Relaxed structures from a DFT study of these cases:
- (cyclopentadienyl)tris(dimethylamido)hafnium adsorbed on a full inhibitor layer of iodoethane (bound by EtI → C2H5* + I*; 2.7 per nm²) on bare Cu(111)
- the reaction HfCp(NMe2)3 → C11H22HfN3* + H* (by C-H scission; HfCp(NMe2)3 = (cyclopentadienyl)tris(dimethylamido)hafnium) at a full inhibitor layer of iodoethane (bound by EtI → C2H5* + I*; 2.7 per nm²) on bare Cu(111)
- the reaction HfCp(NMe2)3 → Hf(C5H5)(NMe2)2* + NMe2* (HfCp(NMe2)3 = (cyclopentadienyl)tris(dimethylamido)hafnium) at a full inhibitor layer of iodoethane (bound by EtI → C2H5* + I*; 2.7 per nm²) on bare Cu(111)
- the reaction [I]* + HfCp(NMe2)3 → NMe2* + [I]Hf(C5H5)(NMe2)2 (HfCp(NMe2)3 = (cyclopentadienyl)tris(dimethylamido)hafnium) at a full inhibitor layer of iodoethane (bound by EtI → C2H5* + I*; 2.7 per nm²) on bare Cu(111)
- (cyclopentadienyl)tris(dimethylamido)hafnium adsorbed on a full inhibitor layer of iodoethane (bound by EtI → C2H5* + I*; 2.7 per nm²), less one molecule per cell, on bare Cu(111)
- the reaction HfCp(NMe2)3 → C11H22HfN3* + H* (by C-H scission; HfCp(NMe2)3 = (cyclopentadienyl)tris(dimethylamido)hafnium) at a full inhibitor layer of iodoethane (bound by EtI → C2H5* + I*; 2.7 per nm²), less one molecule per cell, on bare Cu(111)

They can include metastable forms and reference structures, such as a clean host or a free molecule. Learned potentials proposed many of the starting structures, and made any amorphous part.

A slab (C8Cu108H20I4), relaxed in r2SCAN+rVV10 with the first 54 atoms held:
140
Lattice="13.0813 0 0 -6.5407 11.3288 0 0 0 22.5" pbc="T T F"
Cu 2.907 0 6
Cu 7.267 0 6
Cu 11.628 0 6
Cu 0.727 1.259 6
Cu 5.087 1.259 6
Cu 9.448 1.259 6
Cu -1.454 2.518 6
Cu 2.907 2.518 6
Cu 7.267 2.518 6
Cu 0.727 3.776 6
Cu 5.087 3.776 6
Cu 9.448 3.776 6
Cu -1.454 5.035 6
Cu 2.907 5.035 6
Cu 7.267 5.035 6
Cu -3.634 6.294 6
Cu 0.727 6.294 6
Cu 5.087 6.294 6
Cu -1.454 7.553 6
Cu 2.907 7.553 6
Cu 7.267 7.553 6
Cu -3.634 8.811 6
Cu 0.727 8.811 6
Cu 5.087 8.811 6
Cu -5.814 10.07 6
Cu -1.453 10.07 6
Cu 2.907 10.07 6
Cu 1.454 0 8.056
Cu 5.814 0 8.056
Cu 10.174 0 8.056
Cu -0.727 1.259 8.056
Cu 3.634 1.259 8.056
Cu 7.994 1.259 8.056
Cu 1.454 2.518 8.056
Cu 5.814 2.518 8.056
Cu 10.174 2.518 8.056
Cu -0.727 3.776 8.056
Cu 3.634 3.776 8.056
Cu 7.994 3.776 8.056
Cu -2.907 5.035 8.056
Cu 1.454 5.035 8.056
Cu 5.814 5.035 8.056
Cu -0.727 6.294 8.056
Cu 3.634 6.294 8.056
Cu 7.994 6.294 8.056
Cu -2.907 7.553 8.056
Cu 1.454 7.553 8.056
Cu 5.814 7.553 8.056
Cu -5.087 8.811 8.056
Cu -0.727 8.811 8.056
Cu 3.634 8.811 8.056
Cu -2.907 10.07 8.056
Cu 1.454 10.07 8.056
Cu 5.814 10.07 8.056
Cu 2.167 1.233 10.104
Cu 6.548 1.241 10.098
Cu 10.893 1.236 10.097
Cu -0.002 2.507 10.069
Cu 4.351 2.507 10.073
Cu 8.715 2.51 10.075
Cu 2.166 3.774 10.1
Cu 6.543 3.765 10.098
Cu 10.889 3.787 10.11
Cu -0.014 5.014 10.148
Cu 4.353 5.038 10.107
Cu 8.713 5.028 10.118
Cu -2.188 6.289 10.076
Cu 2.171 6.282 10.079
Cu 6.532 6.285 10.081
Cu -0.003 7.541 10.119
Cu 4.362 7.547 10.13
Cu 8.714 7.546 10.139
Cu -2.19 8.795 10.136
Cu 2.177 8.801 10.126
Cu 6.537 8.808 10.136
Cu -4.371 10.064 10.068
Cu -0.006 10.058 10.081
Cu 4.36 10.058 10.073
Cu -2.192 11.305 10.105
Cu 2.176 11.308 10.121
Cu 0 0.009 10.162
Cu 5.065 1.257 12.092
Cu 9.443 1.261 12.106
Cu 2.934 2.49 12.089
Cu 7.222 2.495 12.136
Cu 11.607 2.522 12.06
Cu 5.068 3.743 12.101
Cu 9.438 3.762 12.137
Cu 2.912 4.987 12.135
Cu 7.264 5.003 12.118
Cu 0.726 6.267 12.137
Cu -1.474 7.527 12.148
Cu 2.914 7.536 12.13
Cu 0.73 8.791 12.143
Cu -1.456 10.058 12.137
Cu -3.628 11.303 12.147
Cu 0.724 11.321 12.133
Cu 0.707 1.33 12.22
Cu 0.69 3.742 12.161
Cu -1.504 5.075 12.216
Cu -3.627 6.296 12.155
Cu 5.074 6.288 12.151
Cu 7.243 7.544 12.155
Cu -3.682 8.859 12.182
Cu 5.078 8.857 12.177
Cu 2.948 10.046 12.163
Cu -5.777 10.076 12.165
Cu 5.081 11.302 12.165
C -2.139 6.221 13.926
C -4.41 10.224 13.911
C 4.21 10.325 13.924
C 0.952 2.382 14.003
H 11.102 0.02 14.146
H 0.962 3.48 14.139
H -5.466 10.454 14.147
H -3.895 11.176 14.15
H -3.204 6.371 14.177
H -1.673 7.192 14.172
H 3.134 10.392 14.175
H 1.962 2.092 14.321
I 8.659 2.401 14.367
I 6.562 6.072 14.386
I 2.232 6.281 14.372
I -0.044 10.062 14.391
H -1.102 2.097 14.705
H -2.09 4.221 14.813
H -0.514 5.023 14.781
H -4.473 8.23 14.802
H 4.44 8.361 14.849
H -2.864 8.963 14.802
H 5.94 9.27 14.77
C -1.586 5.182 14.911
C -3.929 9.17 14.909
C 4.862 9.364 14.916
H -0.043 0.73 15.039
C -0.081 1.82 14.983
H -1.738 5.529 15.94
H -4.086 9.522 15.935
H 4.701 9.717 15.942
H 0.098 2.202 15.995

A slab (C10Cu108H26I3N), relaxed in r2SCAN+rVV10 with the first 54 atoms held:
148
Lattice="13.0813 0 0 -6.5407 11.3288 0 0 0 30" pbc="T T F"
Cu 2.907 0 6
Cu 7.267 0 6
Cu 11.628 0 6
Cu 0.727 1.259 6
Cu 5.087 1.259 6
Cu 9.448 1.259 6
Cu -1.454 2.518 6
Cu 2.907 2.518 6
Cu 7.267 2.518 6
Cu 0.727 3.776 6
Cu 5.087 3.776 6
Cu 9.448 3.776 6
Cu -1.454 5.035 6
Cu 2.907 5.035 6
Cu 7.267 5.035 6
Cu -3.634 6.294 6
Cu 0.727 6.294 6
Cu 5.087 6.294 6
Cu -1.454 7.553 6
Cu 2.907 7.553 6
Cu 7.267 7.553 6
Cu -3.634 8.811 6
Cu 0.727 8.811 6
Cu 5.087 8.811 6
Cu -5.814 10.07 6
Cu -1.453 10.07 6
Cu 2.907 10.07 6
Cu 1.454 0 8.056
Cu 5.814 0 8.056
Cu 10.174 0 8.056
Cu -0.727 1.259 8.056
Cu 3.634 1.259 8.056
Cu 7.994 1.259 8.056
Cu 1.454 2.518 8.056
Cu 5.814 2.518 8.056
Cu 10.174 2.518 8.056
Cu -0.727 3.776 8.056
Cu 3.634 3.776 8.056
Cu 7.994 3.776 8.056
Cu -2.907 5.035 8.056
Cu 1.454 5.035 8.056
Cu 5.814 5.035 8.056
Cu -0.727 6.294 8.056
Cu 3.634 6.294 8.056
Cu 7.994 6.294 8.056
Cu -2.907 7.553 8.056
Cu 1.454 7.553 8.056
Cu 5.814 7.553 8.056
Cu -5.087 8.811 8.056
Cu -0.727 8.811 8.056
Cu 3.634 8.811 8.056
Cu -2.907 10.07 8.056
Cu 1.454 10.07 8.056
Cu 5.814 10.07 8.056
Cu 10.891 1.248 10.084
Cu 2.178 1.256 10.083
Cu 6.54 1.257 10.11
Cu 0.018 2.501 10.113
Cu 4.373 2.505 10.109
Cu 8.711 2.498 10.115
Cu 2.156 3.778 10.112
Cu 6.516 3.775 10.135
Cu 10.876 3.765 10.09
Cu 0.011 5.01 10.087
Cu 4.359 5.03 10.111
Cu 8.723 5.043 10.14
Cu -2.188 6.287 10.115
Cu 2.196 6.262 10.107
Cu 6.54 6.272 10.107
Cu -0.032 7.529 10.124
Cu 4.367 7.549 10.084
Cu 8.709 7.518 10.107
Cu -2.165 8.794 10.105
Cu 2.189 8.829 10.114
Cu 6.555 8.831 10.132
Cu 4.362 10.044 10.106
Cu -4.377 10.063 10.069
Cu -0.002 10.054 10.081
Cu -2.196 11.309 10.105
Cu 2.16 11.318 10.106
Cu 6.511 11.322 10.125
Cu -3.66 8.835 12.024
Cu 5.065 1.24 12.136
Cu 9.423 1.223 12.148
Cu 2.896 2.505 12.069
Cu 7.228 2.499 12.141
Cu 11.621 2.494 12.074
Cu 9.482 3.747 12.15
Cu -1.419 4.982 12.051
Cu 0.756 6.269 12.102
Cu 5.072 6.295 12.108
Cu 2.892 7.554 12.092
Cu 7.3 7.569 12.13
Cu 0.742 8.771 12.107
Cu 5.094 8.813 12.139
Cu -1.463 10.015 12.118
Cu -3.648 11.309 12.12
Cu 0.719 11.293 12.121
Cu 0.704 1.237 12.151
Cu 5.009 3.778 12.243
Cu 2.905 5.016 12.199
Cu 7.272 5.045 12.157
Cu 2.918 10.079 12.22
Cu 5.041 11.311 12.154
Cu 0.69 3.735 12.288
Cu -3.605 6.296 12.256
Cu -1.414 7.522 12.264
Cu -5.796 10.134 12.255
N -2.569 7.017 13.823
C 1.521 0.08 13.924
C 3.585 11.293 13.921
C 4.025 4.252 14.031
H 2.613 0.081 14.116
H 1.261 1.146 14.059
H -3.603 8.866 14.065
H 11.184 0.171 14.16
H 9.627 0.92 14.17
H 3.122 4.877 14.188
H -1.575 5.186 14.178
C 0.504 3.678 14.295
I 8.016 3.698 14.392
H 4.838 4.89 14.385
I 5.903 7.469 14.365
I -0.703 11.107 14.382
H 3.272 2.242 14.567
H -1.612 3.16 14.633
H 1.473 3.295 14.62
H 0.483 4.733 14.584
C -1.985 6.035 14.731
C -3.168 8.048 14.663
H 3.665 9.312 14.847
H 2.035 9.975 14.755
H -0.501 1.825 14.863
C 3.944 3.023 14.934
C 3.084 10.232 14.913
H 4.928 2.564 15.033
C -0.611 2.904 14.994
H 6.331 10.615 15.017
C -5.663 10.664 15.099
H -5.307 9.639 15.181
H -1.171 6.475 15.326
H -3.977 7.631 15.28
H -2.421 8.508 15.325
H -2.742 5.637 15.421
H 3.604 3.302 15.939
H 3.173 10.611 15.939
H -5.423 11.174 16.039
H -0.605 3.095 16.076

A molecule (C9H17HfIN2), relaxed in r2SCAN+rVV10:
30
C9H17HfIN2
I 2.383 -0.644 -2.378
Hf 0.563 0.116 -0.41
C 0.204 2.635 -0.448
C -0.238 2.133 0.803
C 0.89 1.643 1.502
C 2.02 1.812 0.669
C 1.594 2.432 -0.533
H -0.419 3.064 -1.218
H -1.255 2.13 1.167
H 0.884 1.196 2.484
H 3.033 1.518 0.901
H 2.223 2.672 -1.375
C -2.457 0.799 -1.411
N -1.276 -0.003 -1.205
C -1.42 -1.316 -1.829
H -2.361 1.768 -0.926
H -2.642 0.968 -2.481
H -3.347 0.301 -1.004
H -1.539 -1.231 -2.916
H -0.535 -1.94 -1.65
H -2.287 -1.853 -1.424
C -0.513 -2.234 1.403
N 0.575 -1.44 0.879
C 1.825 -1.73 1.554
H -0.328 -3.308 1.26
H -0.649 -2.069 2.482
H -1.449 -1.979 0.904
H 2.638 -1.115 1.157
H 2.122 -2.777 1.405
H 1.758 -1.549 2.638

A slab (C17Cu108H38HfI3N3), relaxed in r2SCAN+rVV10 with the first 54 atoms held:
170
Lattice="13.0813 0 0 -6.5407 11.3288 0 0 0 27.5" pbc="T T F"
Cu 2.907 0 6
Cu 7.267 0 6
Cu 11.628 0 6
Cu 0.727 1.259 6
Cu 5.087 1.259 6
Cu 9.448 1.259 6
Cu -1.454 2.518 6
Cu 2.907 2.518 6
Cu 7.267 2.518 6
Cu 0.727 3.776 6
Cu 5.087 3.776 6
Cu 9.448 3.776 6
Cu -1.454 5.035 6
Cu 2.907 5.035 6
Cu 7.267 5.035 6
Cu -3.634 6.294 6
Cu 0.727 6.294 6
Cu 5.087 6.294 6
Cu -1.454 7.553 6
Cu 2.907 7.553 6
Cu 7.267 7.553 6
Cu -3.634 8.811 6
Cu 0.727 8.811 6
Cu 5.087 8.811 6
Cu -5.814 10.07 6
Cu -1.453 10.07 6
Cu 2.907 10.07 6
Cu 1.454 0 8.055
Cu 5.814 0 8.055
Cu 10.174 0 8.055
Cu -0.727 1.259 8.055
Cu 3.634 1.259 8.055
Cu 7.994 1.259 8.055
Cu 1.454 2.518 8.055
Cu 5.814 2.518 8.055
Cu 10.174 2.518 8.055
Cu -0.727 3.776 8.055
Cu 3.634 3.776 8.055
Cu 7.994 3.776 8.055
Cu -2.907 5.035 8.055
Cu 1.454 5.035 8.055
Cu 5.814 5.035 8.055
Cu -0.727 6.294 8.055
Cu 3.634 6.294 8.055
Cu 7.994 6.294 8.055
Cu -2.907 7.553 8.055
Cu 1.454 7.553 8.055
Cu 5.814 7.553 8.055
Cu -5.087 8.811 8.055
Cu -0.727 8.811 8.055
Cu 3.634 8.811 8.055
Cu -2.907 10.07 8.055
Cu 1.454 10.07 8.055
Cu 5.814 10.07 8.055
Cu 2.18 1.238 10.116
Cu 6.524 1.249 10.085
Cu 10.897 1.244 10.076
Cu 0.009 2.523 10.087
Cu 4.339 2.495 10.106
Cu 8.718 2.485 10.141
Cu 2.176 3.763 10.079
Cu 6.546 3.751 10.093
Cu 10.886 3.768 10.076
Cu 0.015 5.023 10.121
Cu 4.336 5.029 10.11
Cu 8.721 5.031 10.111
Cu -2.175 6.291 10.103
Cu 2.175 6.286 10.131
Cu 6.522 6.267 10.091
Cu -4.357 7.55 10.093
Cu 0.003 7.543 10.081
Cu 4.357 7.539 10.087
Cu -2.183 8.795 10.104
Cu 2.191 8.811 10.141
Cu 6.534 8.809 10.113
Cu 4.358 10.046 10.105
Cu -4.375 10.061 10.066
Cu 0.001 10.059 10.098
Cu -2.207 11.318 10.117
Cu 2.167 11.321 10.109
Cu 6.507 11.304 10.126
Cu 0.669 1.247 12.077
Cu 5.017 1.24 12.138
Cu -1.432 2.537 12.072
Cu 5.094 3.749 12.069
Cu 9.461 3.759 12.136
Cu -1.454 5.006 12.088
Cu 7.266 5.003 12.131
Cu 5.087 6.231 12.147
Cu -3.617 6.31 12.139
Cu 0.702 6.29 12.148
Cu 2.914 7.53 12.149
Cu 7.274 7.503 12.061
Cu -1.465 7.556 12.142
Cu -3.643 8.826 12.125
Cu 0.748 8.833 12.133
Cu 5.115 8.779 12.134
Cu -1.46 10.06 12.09
Cu 0.708 11.325 12.119
Cu 9.496 1.258 12.166
Cu 2.856 2.494 12.16
Cu 7.262 2.501 12.15
Cu 0.765 3.757 12.218
Cu 2.875 4.986 12.164
Cu 2.933 10.08 12.171
Cu 7.265 10.063 12.171
Cu -3.706 11.272 12.208
Cu 5.048 11.326 12.208
C 10.176 0 13.927
C 2.175 3.739 13.943
C -4.482 10.122 13.943
H 9.5 0.841 14.17
H 2.842 2.887 14.175
H 2.788 4.62 14.21
H -3.835 9.269 14.209
H -5.504 9.75 14.159
H 3.03 10.444 14.199
I 6.381 1.143 14.436
I 4.435 7.465 14.438
I 0.056 7.678 14.421
C 7.713 4.882 14.746
C 8.124 6.241 14.682
C -3.538 6.272 14.681
H 7.462 7.096 14.688
H -2.914 7.152 14.716
H 3.353 0.353 14.791
H 1.638 0.767 14.764
H 11.941 0.995 14.756
H 0.35 2.823 14.751
C 8.882 4.074 14.795
H 6.692 4.531 14.803
H -2.036 4.625 14.797
H 0.369 4.586 14.835
C 10.01 4.932 14.757
H 5.508 10.562 14.776
C 11.364 0.076 14.896
H 8.901 2.999 14.895
C 0.991 3.692 14.921
C -4.195 11.276 14.911
H 11.01 0.058 15.935
H 1.353 3.642 15.956
H -4.288 10.94 15.952
H -4.507 8.355 16.627
H -2.786 8.791 16.652
H 11.135 2.554 16.935
H 5.178 4.821 16.898
H 6.448 3.589 17.029
Hf 8.835 5.395 17.011
H -1.484 4.263 17.054
C -3.606 8.361 17.25
C 5.995 4.448 17.536
C 11.086 3.448 17.576
N -3.288 7.031 17.729
N 6.978 5.478 17.814
N 9.722 3.81 17.91
H 5.577 7.061 17.923
H -1.23 7.427 18.032
H 9.027 1.821 18.139
H -3.796 9.049 18.087
H -1.411 3.235 18.482
H 5.544 4.072 18.465
C 6.382 6.598 18.514
C -2.109 7.046 18.573
C 9.079 2.773 18.691
H 7.134 7.358 18.728
H -1.884 6.041 18.933
H 8.064 3.069 18.958
H -2.259 7.692 19.45
H 5.943 6.278 19.47
H 9.629 2.579 19.622

A slab (C17Cu108H38HfI3N3), relaxed in r2SCAN+rVV10 with the first 54 atoms held:
170
Lattice="13.0813 0 0 -6.5407 11.3288 0 0 0 27.5" pbc="T T F"
Cu 2.907 0 6
Cu 7.267 0 6
Cu 11.628 0 6
Cu 0.727 1.259 6
Cu 5.087 1.259 6
Cu 9.448 1.259 6
Cu -1.454 2.518 6
Cu 2.907 2.518 6
Cu 7.267 2.518 6
Cu 0.727 3.776 6
Cu 5.087 3.776 6
Cu 9.448 3.776 6
Cu -1.454 5.035 6
Cu 2.907 5.035 6
Cu 7.267 5.035 6
Cu -3.634 6.294 6
Cu 0.727 6.294 6
Cu 5.087 6.294 6
Cu -1.454 7.553 6
Cu 2.907 7.553 6
Cu 7.267 7.553 6
Cu -3.634 8.811 6
Cu 0.727 8.811 6
Cu 5.087 8.811 6
Cu -5.814 10.07 6
Cu -1.453 10.07 6
Cu 2.907 10.07 6
Cu 1.454 0 8.055
Cu 5.814 0 8.055
Cu 10.174 0 8.055
Cu -0.727 1.259 8.055
Cu 3.634 1.259 8.055
Cu 7.994 1.259 8.055
Cu 1.454 2.518 8.055
Cu 5.814 2.518 8.055
Cu 10.174 2.518 8.055
Cu -0.727 3.776 8.055
Cu 3.634 3.776 8.055
Cu 7.994 3.776 8.055
Cu -2.907 5.035 8.055
Cu 1.454 5.035 8.055
Cu 5.814 5.035 8.055
Cu -0.727 6.294 8.055
Cu 3.634 6.294 8.055
Cu 7.994 6.294 8.055
Cu -2.907 7.553 8.055
Cu 1.454 7.553 8.055
Cu 5.814 7.553 8.055
Cu -5.087 8.811 8.055
Cu -0.727 8.811 8.055
Cu 3.634 8.811 8.055
Cu -2.907 10.07 8.055
Cu 1.454 10.07 8.055
Cu 5.814 10.07 8.055
Cu 2.191 1.228 10.13
Cu 10.895 1.244 10.074
Cu 6.529 1.252 10.083
Cu 0.012 2.522 10.085
Cu 4.34 2.498 10.104
Cu 8.719 2.485 10.136
Cu 2.177 3.761 10.073
Cu 6.549 3.755 10.089
Cu 10.889 3.767 10.071
Cu 0.015 5.02 10.114
Cu 4.337 5.031 10.102
Cu 8.721 5.031 10.104
Cu -2.177 6.292 10.096
Cu 2.175 6.286 10.126
Cu 6.525 6.271 10.096
Cu 0.003 7.543 10.076
Cu 4.352 7.541 10.089
Cu -4.354 7.563 10.104
Cu -2.181 8.798 10.106
Cu 2.183 8.812 10.138
Cu 6.519 8.791 10.082
Cu 4.355 10.047 10.105
Cu -4.37 10.064 10.066
Cu -0.021 10.06 10.13
Cu -2.186 11.323 10.099
Cu 2.162 11.319 10.106
Cu 6.499 11.322 10.095
Cu 7.246 0 12.127
Cu 0.689 1.212 12.075
Cu 5.048 1.277 12.123
Cu -1.424 2.531 12.068
Cu 7.279 2.514 12.146
Cu 5.101 3.765 12.062
Cu 9.468 3.767 12.127
Cu -1.454 5.001 12.084
Cu 2.879 4.983 12.149
Cu 7.273 5.018 12.129
Cu 5.088 6.238 12.14
Cu -3.621 6.314 12.124
Cu 0.708 6.275 12.137
Cu -1.46 7.538 12.122
Cu 2.904 7.533 12.145
Cu 7.273 7.538 12.078
Cu 0.729 8.835 12.137
Cu 5.109 8.778 12.141
Cu -1.505 10.077 12.148
Cu 7.213 10.06 12.063
Cu 9.497 1.259 12.163
Cu 2.859 2.495 12.165
Cu 0.766 3.743 12.206
Cu -3.678 8.837 12.153
Cu 2.924 10.082 12.166
Cu -3.66 11.279 12.207
Cu 5.042 11.327 12.209
C 2.207 3.719 13.933
C -3.114 10.103 13.946
C 3.672 11.324 13.936
H 9.561 0.848 14.198
H 2.94 2.925 14.168
H 2.746 4.646 14.199
H -3.513 9.092 14.159
H -2.056 10.039 14.243
H 3.05 10.447 14.2
I 6.409 1.201 14.432
I 4.407 7.454 14.425
I 0.082 7.585 14.404
C 8.128 6.25 14.736
H 7.483 7.119 14.742
H 5.557 10.511 14.717
H -4.901 11.112 14.721
H 3.106 0.762 14.808
H 11.996 0.943 14.774
H 0.505 2.619 14.758
C 8.841 4.067 14.811
H 0.301 4.375 14.786
H 6.66 4.565 14.792
C 7.688 4.897 14.757
C 9.984 4.901 14.813
C -3.536 6.25 14.76
H -2.891 7.114 14.809
C 11.419 0.022 14.887
H 8.835 2.99 14.888
C 1.028 3.568 14.904
H -2.066 4.58 14.865
C -3.823 11.074 14.902
H 1.383 3.6 15.942
H -3.665 10.765 15.943
H 4.542 11.291 15.93
H 10.88 3.067 16.626
H -4.119 8.278 16.817
H -2.355 8.473 16.834
H 5.065 5.387 16.985
Hf 8.758 5.351 17.042
H 9.814 1.718 17.059
H 6.156 3.991 17.092
C 10.278 2.645 17.432
C -3.22 8.13 17.426
C 5.834 4.903 17.607
N -3.085 6.746 17.835
N 9.281 3.584 17.906
N 6.957 5.783 17.866
H 5.812 7.555 18.042
H -0.99 6.828 18.115
H 10.967 2.359 18.24
H -3.309 8.796 18.298
H 5.355 4.59 18.546
C 6.553 6.962 18.6
H 8.045 2.069 18.723
C -1.907 6.543 18.652
H 7.415 7.596 18.809
H -1.826 5.495 18.942
C 8.541 3.007 19.017
H 7.782 3.701 19.377
H 6.093 6.69 19.562
H -1.95 7.15 19.568
H 9.213 2.771 19.854

A slab (C17Cu108H38HfI3N3), relaxed in r2SCAN+rVV10 with the first 54 atoms held:
170
Lattice="13.0813 0 0 -6.5407 11.3288 0 0 0 27.5" pbc="T T F"
Cu 2.907 0 6
Cu 7.267 0 6
Cu 11.628 0 6
Cu 0.727 1.259 6
Cu 5.087 1.259 6
Cu 9.448 1.259 6
Cu -1.454 2.518 6
Cu 2.907 2.518 6
Cu 7.267 2.518 6
Cu 0.727 3.776 6
Cu 5.087 3.776 6
Cu 9.448 3.776 6
Cu -1.454 5.035 6
Cu 2.907 5.035 6
Cu 7.267 5.035 6
Cu -3.634 6.294 6
Cu 0.727 6.294 6
Cu 5.087 6.294 6
Cu -1.454 7.553 6
Cu 2.907 7.553 6
Cu 7.267 7.553 6
Cu -3.634 8.811 6
Cu 0.727 8.811 6
Cu 5.087 8.811 6
Cu -5.814 10.07 6
Cu -1.453 10.07 6
Cu 2.907 10.07 6
Cu 1.454 0 8.055
Cu 5.814 0 8.055
Cu 10.174 0 8.055
Cu -0.727 1.259 8.055
Cu 3.634 1.259 8.055
Cu 7.994 1.259 8.055
Cu 1.454 2.518 8.055
Cu 5.814 2.518 8.055
Cu 10.174 2.518 8.055
Cu -0.727 3.776 8.055
Cu 3.634 3.776 8.055
Cu 7.994 3.776 8.055
Cu -2.907 5.035 8.055
Cu 1.454 5.035 8.055
Cu 5.814 5.035 8.055
Cu -0.727 6.294 8.055
Cu 3.634 6.294 8.055
Cu 7.994 6.294 8.055
Cu -2.907 7.553 8.055
Cu 1.454 7.553 8.055
Cu 5.814 7.553 8.055
Cu -5.087 8.811 8.055
Cu -0.727 8.811 8.055
Cu 3.634 8.811 8.055
Cu -2.907 10.07 8.055
Cu 1.454 10.07 8.055
Cu 5.814 10.07 8.055
Cu 6.534 1.242 10.081
Cu 10.901 1.24 10.08
Cu 2.197 1.261 10.137
Cu -0.007 2.506 10.062
Cu 4.357 2.493 10.112
Cu 8.737 2.5 10.124
Cu 2.169 3.762 10.084
Cu 6.505 3.761 10.108
Cu 10.889 3.767 10.078
Cu -0.023 5.044 10.127
Cu 4.35 5.03 10.113
Cu 8.71 5.023 10.072
Cu -2.188 6.28 10.071
Cu 2.178 6.265 10.121
Cu 6.537 6.289 10.088
Cu 0.007 7.544 10.088
Cu 4.348 7.542 10.109
Cu -2.198 8.824 10.117
Cu 2.185 8.81 10.122
Cu 6.548 8.799 10.11
Cu 0.002 10.047 10.108
Cu 4.368 10.044 10.104
Cu -4.369 10.068 10.076
Cu -2.19 11.317 10.11
Cu 2.17 11.317 10.105
Cu 6.516 11.299 10.141
Cu 8.72 7.544 10.151
Cu 5.088 1.244 12.135
Cu 0.697 1.286 12.087
Cu -1.446 2.519 12.086
Cu 7.278 2.515 12.099
Cu 0.67 3.759 12.095
Cu 7.254 4.99 12.097
Cu 5.083 6.25 12.124
Cu 2.912 7.522 12.137
Cu -1.484 7.553 12.06
Cu 0.727 8.794 12.148
Cu 5.111 8.79 12.132
Cu -1.442 10.037 12.148
Cu 2.951 10.062 12.143
Cu 0.753 11.326 12.115
Cu 9.475 1.268 12.155
Cu 2.898 2.538 12.219
Cu 5.077 3.732 12.177
Cu 9.439 3.771 12.166
Cu -1.49 5.018 12.186
Cu 2.876 4.975 12.162
Cu 0.686 6.252 12.165
Cu 9.443 6.275 12.153
Cu 7.285 7.498 12.159
Cu -3.669 8.85 12.21
Cu -5.803 10.073 12.158
Cu -3.65 11.317 12.151
Cu 5.056 11.327 12.219
H 10.129 5.026 13.123
C 3.561 3.752 13.942
C -4.341 10.044 13.925
C 3.702 11.285 13.923
H 9.498 0.749 14.117
H 4.631 3.83 14.206
H 3.171 4.76 14.178
H -5.408 10.162 14.185
H 3.156 10.362 14.196
H -3.906 11.031 14.171
I 5.949 0.047 14.424
H -0.885 5.969 14.426
I 5.748 7.467 14.435
H 8.779 2.923 14.526
I 1.495 7.544 14.457
H 11.947 1.057 14.75
H 1.852 2.601 14.704
H -0.293 3.672 14.831
H -4.204 8.04 14.78
H -2.661 8.918 14.766
C 11.386 0.136 14.932
H 3.404 1.786 14.884
C 2.913 2.76 14.919
C -3.741 9.024 14.904
H 5.553 10.634 14.892
H 6.801 4.273 14.972
C -1.703 5.779 15.118
H -2.547 6.461 15.112
C 8.836 2.709 15.606
H 8.315 1.762 15.798
H 9.903 2.543 15.837
C -0.466 3.946 15.88
H -3.915 9.346 15.94
H 10.99 0.174 15.956
H 2.994 3.129 15.951
C 6.893 4.04 16.043
N -1.649 4.811 15.974
H 6.282 3.147 16.236
H 0.418 4.478 16.242
N 8.275 3.804 16.387
H -0.612 3.044 16.472
H 6.488 4.878 16.608
H 7.865 6.943 16.849
H -2.634 7.606 17.176
Hf 9.814 4.469 17.448
C 8.505 6.634 17.664
C -3.216 6.971 17.826
H 9.119 1.394 17.954
H 10.724 0.773 18.376
N 10.52 2.872 18.481
C 9.972 1.537 18.617
C 8.139 5.782 18.737
H 7.167 5.339 18.891
C -2.74 6.34 19.003
H -0.625 2.353 19.143
H -1.013 4.067 19.276
C -1.433 3.061 19.373
H -1.738 6.418 19.399
H 9.636 1.349 19.647
C 9.271 5.611 19.573
H 11.369 2.913 20.427
H 9.313 5.016 20.473
